Relaxed structures from a DFT study of interstitial Cl in amorphous In-Ga oxide (In:Ga = 3:1)

They can include metastable forms and reference structures, such as a clean host or a free molecule. Learned potentials proposed many of the starting structures, and made any amorphous part.

A periodic cell (ClGa18In54O108, charge -1), relaxed in r2SCAN:
181
Lattice="13.3473 0 0 0 13.3473 0 0 0 13.3473" pbc="T T T"
In 10.211 4.376 0.013
In 8.598 12.201 0.109
O 3.654 4.859 0.179
In 8.04 7.039 0.156
Ga 5.526 5.204 0.349
O 10.336 0.224 0.392
O 7.355 0.592 0.549
In 3.839 2.686 0.715
O 5.853 3.432 0.725
In 10.5 9.848 0.814
O 4.42 0.629 0.867
O 1.917 1.615 0.86
In 0.354 11.021 0.956
In 1.894 5.769 1.095
O 7.06 11.033 1.098
O 9.436 5.971 1.229
In 3.043 9.11 1.181
O 6.345 6.486 1.399
O 0.013 6.818 1.35
O 11.596 3.858 1.504
In 0.146 2.53 1.597
In 7.482 2.457 1.697
O 8.999 8.6 1.684
In 2.686 13.191 1.788
O 5.067 9.233 1.908
O 9.644 11.551 1.898
O 3.13 7.134 2.161
O 12.024 10.048 2.198
O 3.366 11.201 2.168
O 1.306 9.416 2.3
Ga 10.53 13.258 2.265
O 11.901 1.289 2.502
O 1.056 4.391 2.482
O 0.841 12.282 2.575
O 3.655 3.135 2.741
Ga 9.596 7.108 2.68
In 8.139 10.29 2.805
O 8.582 3.806 2.929
In 12.492 5.312 2.885
In 12.965 8.251 2.937
O 9.164 1.045 2.95
In 5.57 7.469 3.038
In 5.247 11.007 3.106
In 10.447 2.764 3.275
O 11.29 7.026 3.255
O 6.428 1.741 3.365
O 1.103 1.829 3.475
O 3.877 0.309 3.719
Ga 4.681 2.017 3.749
O 7.002 11.881 3.684
In 1.871 10.786 3.803
O 11.425 12.446 3.792
Ga 7.66 5.061 3.932
O 6.782 9.066 3.886
In 13.212 0.287 3.972
O 5.856 5.493 3.959
O 8.355 6.802 3.987
Ga 11.45 10.645 3.984
In 2.446 7.124 4.123
In 2.13 3.447 4.247
O 11.93 3.816 4.232
In 7.672 0.381 4.348
O 0.41 6.664 4.259
O 9.708 10.014 4.279
O 12.835 9.604 4.644
O 4.328 7.722 4.8
O 3.898 10.877 4.804
O 2.052 9.054 5.104
O 2.674 5.329 5.183
O 1.391 12.368 5.166
O 4.287 3.022 5.298
O 10.215 2.1 5.59
O 8.139 4.52 5.591
In 7.522 8.122 5.596
In 3.438 12.822 5.568
In 4.782 5.304 5.762
Ga 3.966 9.296 5.801
Ga 9.316 10.971 5.809
O 8.834 12.745 5.863
O 12.625 0.78 5.95
O 7.287 1.712 6.125
Ga 0.502 9.084 6.142
Ga 8.702 2.929 6.223
In 12.111 3.029 6.205
O 0.863 3.472 6.162
In 0.537 5.641 6.235
Cl 5.901 12.451 6.334
O 11.034 11.267 6.362
O 5.75 9.322 6.522
In 10.759 0.127 6.63
O 11.837 5.232 6.601
O 6.347 6.721 6.629
O 8.39 9.774 6.828
O 3.551 0.9 6.986
In 5.06 2.297 7.137
O 9.075 6.998 7.118
O 0.458 7.555 7.12
In 0.532 12.578 7.055
O 5.825 4.22 7.374
O 0.313 10.417 7.358
In 7.728 5.352 7.529
Ga 10.805 6.375 7.514
O 3.363 9.105 7.572
O 3.889 6.168 7.726
In 7.616 0.536 7.837
O 2.525 11.961 7.796
O 8.905 3.614 7.903
In 5.143 7.892 8.018
In 6.631 10.564 7.96
O 11.29 8.179 8.072
O 1.191 1.016 8.224
In 11.799 10.59 8.228
O 9.606 0.615 8.349
O 11.944 2.523 8.334
In 1.462 3.121 8.315
O 1.044 5.149 8.284
O 12.176 12.689 8.299
In 9.154 8.641 8.539
Ga 2.87 0.265 8.59
O 3.574 3.015 8.733
O 5.924 1.248 8.789
Ga 2.38 6.25 8.806
Ga 3.194 10.511 8.76
O 7.084 8.739 8.999
O 4.952 10.996 9.129
O 7.493 12.138 9.051
In 4.939 4.86 9.191
O 10.478 5.503 9.156
In 13.109 7.927 9.174
In 10.372 3.361 9.414
O 10.024 10.587 9.357
O 6.997 5.862 9.491
In 12.803 0.931 9.578
O 1.706 7.682 9.66
In 9.594 12.57 9.93
O 4.686 7.754 10.07
O 12.668 9.859 10.144
O 3.685 0.181 10.193
O 3.207 5.398 10.234
In 5.703 12.573 10.281
O 0.627 2.687 10.4
O 2.441 10.209 10.382
In 4.603 2.077 10.458
O 8.652 2.857 10.495
O 9.602 8.006 10.469
Ga 10.559 6.428 10.746
In 6.631 7.6 10.738
O 0.801 13.061 10.679
O 11.175 0.359 10.835
O 5.67 3.782 10.789
O 12.356 6.885 10.886
In 7.606 4.528 11.089
In 2.946 8.273 11.215
In 10.809 9.589 11.179
In 0.839 11.098 11.376
O 11.266 3.815 11.513
O 8.388 12.984 11.503
O 6.002 0.976 11.604
In 2.368 4.501 11.784
Ga 12.926 3.189 11.851
O 9.296 5.72 11.912
In 8.074 1.58 12.006
O 3.131 2.475 11.966
In 1.701 0.825 12.199
O 5.588 11.747 12.242
O 6.558 5.913 12.273
O 7.269 8.618 12.389
O 1.863 6.743 12.467
O 9.644 10.672 12.466
Ga 11.735 0.064 12.574
In 13.285 7.626 12.699
O 12.928 1.535 12.832
O 4.074 8.929 12.778
O 12.418 11.674 12.757
O 11.417 8.503 12.891
O 1.039 9.491 12.87
O 0.704 4.151 12.975
In 5.856 9.892 13.237
O 1.823 12.277 13.215
Ga 5.729 13.326 13.193
O 8.557 3.128 13.319

A periodic cell (ClGa18In54O108, charge -1), relaxed in HSE06:
181
Lattice="13.3473 0 0 0 13.3473 0 0 0 13.3473" pbc="T T T"
O 8.591 3.078 0.017
In 10.199 4.368 0.011
In 8.625 12.202 0.109
O 3.649 4.849 0.192
In 8.014 7.017 0.154
O 10.364 0.206 0.404
Ga 5.522 5.188 0.358
O 7.358 0.582 0.545
In 3.832 2.677 0.728
O 5.847 3.421 0.738
O 4.417 0.627 0.84
In 10.486 9.824 0.807
O 1.913 1.614 0.889
In 0.367 11.024 0.945
In 1.879 5.779 1.08
O 7.114 10.999 1.061
O 9.405 5.96 1.224
In 3.069 9.097 1.216
O 0.017 6.827 1.337
O 6.319 6.49 1.393
O 11.595 3.865 1.501
In 0.139 2.527 1.619
In 7.477 2.446 1.706
O 9.002 8.59 1.69
In 2.708 13.164 1.766
O 5.089 9.229 1.921
O 9.658 11.538 1.899
O 3.099 7.132 2.165
O 12.031 10.025 2.163
O 3.383 11.186 2.192
O 1.311 9.427 2.286
Ga 10.54 13.254 2.27
O 11.901 1.297 2.516
O 1.046 4.397 2.464
O 0.861 12.28 2.569
O 3.655 3.127 2.748
Ga 9.597 7.095 2.672
In 8.143 10.29 2.796
In 12.489 5.302 2.884
In 12.979 8.24 2.922
O 9.178 1.032 2.97
O 8.572 3.785 2.95
In 5.597 7.469 3.053
In 5.243 10.972 3.143
O 11.302 7.015 3.213
In 10.442 2.761 3.278
O 6.424 1.711 3.358
O 1.062 1.868 3.506
O 6.986 11.875 3.649
O 3.857 0.318 3.709
Ga 4.682 2.01 3.75
In 1.873 10.786 3.796
O 11.462 12.427 3.763
O 6.811 9.049 3.894
Ga 11.445 10.629 3.919
In 13.222 0.283 3.968
Ga 7.68 5.056 3.957
O 5.88 5.509 3.977
O 8.383 6.79 4.004
In 2.447 7.12 4.13
In 2.128 3.466 4.234
O 11.89 3.834 4.24
In 7.674 0.363 4.339
O 0.418 6.652 4.261
O 9.71 10.036 4.275
O 12.804 9.581 4.622
O 4.319 7.75 4.773
O 3.893 10.877 4.82
O 2.034 9.059 5.092
O 2.702 5.324 5.166
O 1.397 12.366 5.161
O 4.303 3.009 5.299
In 3.434 12.828 5.545
O 10.217 2.106 5.626
O 8.134 4.503 5.613
In 7.519 8.119 5.613
In 4.788 5.287 5.755
Ga 3.957 9.293 5.807
Ga 9.324 10.967 5.816
O 8.833 12.737 5.839
O 12.615 0.765 5.939
O 7.3 1.692 6.126
Ga 0.475 9.087 6.123
In 12.107 3.034 6.205
O 0.846 3.497 6.16
In 0.513 5.653 6.247
Ga 8.699 2.918 6.261
Cl 5.91 12.418 6.32
O 11.009 11.295 6.412
O 5.742 9.311 6.538
In 10.753 0.133 6.639
O 11.831 5.235 6.623
O 6.339 6.723 6.63
O 8.388 9.765 6.83
O 3.584 0.87 6.974
In 0.53 12.585 7.043
In 5.071 2.287 7.13
O 9.065 6.992 7.147
O 0.442 7.568 7.117
O 0.281 10.428 7.323
O 5.81 4.22 7.359
In 7.712 5.356 7.528
Ga 10.797 6.378 7.535
O 3.36 9.106 7.57
O 3.892 6.173 7.742
In 7.595 0.486 7.817
O 2.498 11.965 7.808
O 8.884 3.63 7.932
In 5.132 7.887 8.024
In 6.623 10.546 7.974
O 11.284 8.172 8.086
O 1.204 1.036 8.209
In 11.801 10.623 8.244
O 9.574 0.566 8.337
O 11.899 2.509 8.329
In 1.472 3.134 8.311
O 1.075 5.154 8.266
O 12.207 12.706 8.306
In 9.155 8.646 8.548
Ga 2.873 0.27 8.572
O 3.575 2.994 8.725
O 5.941 1.259 8.765
Ga 2.386 6.262 8.825
Ga 3.182 10.516 8.753
O 7.083 8.73 9.008
O 4.94 10.99 9.121
O 7.465 12.121 9.067
In 4.92 4.829 9.168
O 10.486 5.508 9.176
In 13.107 7.947 9.175
In 10.372 3.385 9.424
O 10.029 10.601 9.369
O 6.959 5.87 9.483
In 12.819 0.946 9.574
O 1.693 7.677 9.682
In 9.599 12.577 9.94
O 4.661 7.79 10.076
O 12.662 9.874 10.131
O 3.715 0.18 10.158
O 3.211 5.375 10.228
In 5.686 12.553 10.281
O 0.596 2.709 10.367
O 2.418 10.22 10.369
In 4.61 2.062 10.455
O 8.676 2.892 10.542
O 9.616 8.017 10.466
In 6.591 7.595 10.736
O 0.821 13.093 10.696
O 11.196 0.357 10.826
O 5.675 3.764 10.753
Ga 10.561 6.439 10.759
O 12.355 6.912 10.887
In 7.593 4.548 11.052
In 2.93 8.315 11.23
In 10.816 9.588 11.175
In 0.833 11.123 11.368
O 11.276 3.836 11.531
O 8.429 13.008 11.52
O 6.016 0.966 11.587
Ga 12.938 3.215 11.843
In 2.407 4.497 11.792
O 9.286 5.72 11.91
In 8.07 1.59 12.011
O 3.131 2.46 11.97
In 1.686 0.833 12.238
O 5.601 11.748 12.241
O 6.548 5.887 12.275
O 7.232 8.583 12.391
O 1.878 6.781 12.478
O 9.678 10.681 12.466
Ga 11.747 0.082 12.568
In 13.291 7.645 12.693
O 12.937 1.561 12.832
O 4.052 8.988 12.793
O 1.008 9.518 12.839
O 12.464 11.715 12.752
O 0.733 4.179 12.938
O 11.422 8.51 12.88
In 5.862 9.898 13.236
O 1.845 12.289 13.229
Ga 5.74 13.33 13.181

A periodic cell (Ga18In54O108), relaxed in r2SCAN:
180
Lattice="13.3473 0 0 0 13.3473 0 0 0 13.3473" pbc="T T T"
In 10.178 4.428 0.027
O 8.512 3.186 0.053
In 8.003 7.057 0.248
In 8.528 12.218 0.163
O 3.628 4.892 0.271
O 10.315 0.213 0.416
Ga 5.507 5.237 0.446
O 7.33 0.635 0.604
O 4.359 0.679 0.848
O 5.791 3.462 0.836
O 1.887 1.676 0.873
In 3.783 2.743 0.857
In 10.398 9.818 0.903
In 0.284 11.002 0.938
In 1.85 5.825 1.105
In 3.033 9.131 1.24
O 9.416 5.981 1.307
O 0.001 6.88 1.349
O 6.918 11.16 1.259
O 11.587 3.889 1.484
O 6.326 6.505 1.494
In 0.062 2.548 1.57
In 2.608 13.169 1.679
In 7.427 2.474 1.78
O 8.914 8.594 1.771
O 5.044 9.307 2.015
O 3.268 11.182 2.019
O 9.543 11.566 1.959
O 3.086 7.166 2.205
O 11.974 10.09 2.22
O 1.257 9.487 2.317
Ga 10.46 13.269 2.299
O 11.817 1.325 2.514
O 1.018 4.424 2.47
O 0.787 12.31 2.543
In 12.433 5.347 2.849
Ga 9.566 7.114 2.768
In 8.034 10.309 2.909
O 9.095 1.048 3.002
O 3.65 2.993 3.005
O 8.508 3.8 3.04
In 12.966 8.311 2.977
In 5.136 11.323 3.014
In 5.549 7.536 3.102
O 11.299 7.085 3.246
In 10.377 2.771 3.341
O 6.338 1.699 3.417
O 1.021 1.856 3.426
O 3.988 13.248 3.548
Ga 4.567 1.648 3.797
In 1.916 10.906 3.813
O 11.388 12.468 3.804
In 13.171 0.307 3.945
O 6.917 11.831 3.919
Ga 7.617 5.08 4.033
O 6.862 8.941 3.968
Ga 11.41 10.671 4.029
O 5.833 5.575 4.067
In 1.958 3.485 4.235
O 11.858 3.885 4.239
O 8.463 6.733 4.157
In 2.421 7.078 4.17
O 0.394 6.652 4.281
O 9.673 10.034 4.322
In 7.588 0.378 4.407
O 12.796 9.639 4.697
O 3.912 10.896 4.791
O 4.278 7.691 4.89
O 2.034 9.084 5.069
O 2.785 5.233 5.163
O 1.575 12.524 5.174
O 3.999 1.641 5.624
O 10.116 2.176 5.63
O 7.928 4.516 5.727
In 7.566 8.122 5.705
Ga 3.914 9.332 5.779
Ga 9.271 11.002 5.837
In 3.782 12.816 5.775
O 12.541 0.854 5.89
In 4.769 5.659 5.889
O 8.742 12.768 5.913
O 0.757 3.594 6.133
O 7.176 1.771 6.166
In 12.014 3.101 6.215
In 0.321 5.752 6.241
Ga 0.537 9.211 6.174
Ga 8.607 2.952 6.344
O 10.99 11.319 6.373
O 5.679 9.359 6.495
In 10.697 0.184 6.645
O 11.656 5.353 6.611
O 5.734 12.642 6.646
O 6.319 6.829 6.839
O 8.278 9.895 6.881
In 0.556 12.747 6.965
O 8.993 7.158 7.213
O 0.443 7.678 7.16
In 5.075 2.264 7.265
O 0.385 10.6 7.35
O 5.479 4.284 7.441
In 7.714 5.442 7.622
Ga 10.726 6.545 7.585
O 3.288 9.328 7.571
In 7.438 0.362 7.686
In 6.401 10.882 7.673
O 3.8 6.441 7.768
O 2.701 12.392 7.824
O 8.826 3.704 7.994
O 1.037 1.149 8.098
O 11.244 8.318 8.136
O 0.881 5.241 8.227
In 5.077 8.169 8.162
In 11.822 10.692 8.225
O 12.16 12.785 8.241
O 9.453 0.666 8.288
O 11.832 2.635 8.331
In 1.386 3.238 8.345
In 9.025 8.87 8.633
O 3.306 2.27 8.661
Ga 3.157 10.771 8.718
Ga 2.261 6.287 8.769
O 5.904 1.245 8.871
Ga 2.491 0.448 9.109
O 6.944 8.893 9.082
O 7.438 12.119 9.075
O 10.398 5.643 9.209
In 13.077 8.027 9.217
O 4.924 10.988 9.186
In 4.958 5.27 9.311
O 10.049 10.708 9.398
In 12.7 1.028 9.521
In 10.321 3.505 9.474
O 7.054 5.946 9.587
O 1.662 7.652 9.771
O 2.95 4.928 9.887
In 9.495 12.679 9.885
O 12.676 9.971 10.142
O 4.649 7.493 10.178
O 2.379 10.314 10.301
In 5.689 12.599 10.315
O 0.558 2.703 10.368
O 0.999 13.2 10.441
O 3.68 0.189 10.492
In 4.612 2.135 10.501
O 9.529 8.173 10.536
O 8.637 2.941 10.589
O 5.567 3.917 10.729
O 11.162 0.385 10.816
Ga 10.473 6.59 10.789
In 6.677 7.713 10.8
O 12.295 6.981 10.909
In 7.545 4.561 11.177
In 2.895 8.428 11.244
In 10.818 9.754 11.237
In 0.835 11.221 11.353
O 11.24 3.852 11.536
O 6.043 1.076 11.636
O 8.406 13.026 11.555
Ga 12.914 3.248 11.844
In 2.409 4.612 11.807
O 3.135 2.586 12.007
O 9.262 5.814 11.969
In 8.112 1.617 12.077
In 1.739 0.936 12.174
O 5.646 11.807 12.289
O 6.515 5.937 12.355
O 1.893 6.756 12.447
O 7.213 8.658 12.516
Ga 11.688 0.109 12.569
O 9.552 10.663 12.57
In 13.275 7.673 12.694
O 12.423 11.722 12.652
O 12.926 1.555 12.796
O 4.052 9.003 12.806
O 1.063 9.522 12.815
O 0.7 4.206 12.947
O 11.445 8.629 12.918
O 1.718 12.36 13.124
Ga 5.708 0.075 13.192
In 5.82 9.962 13.336
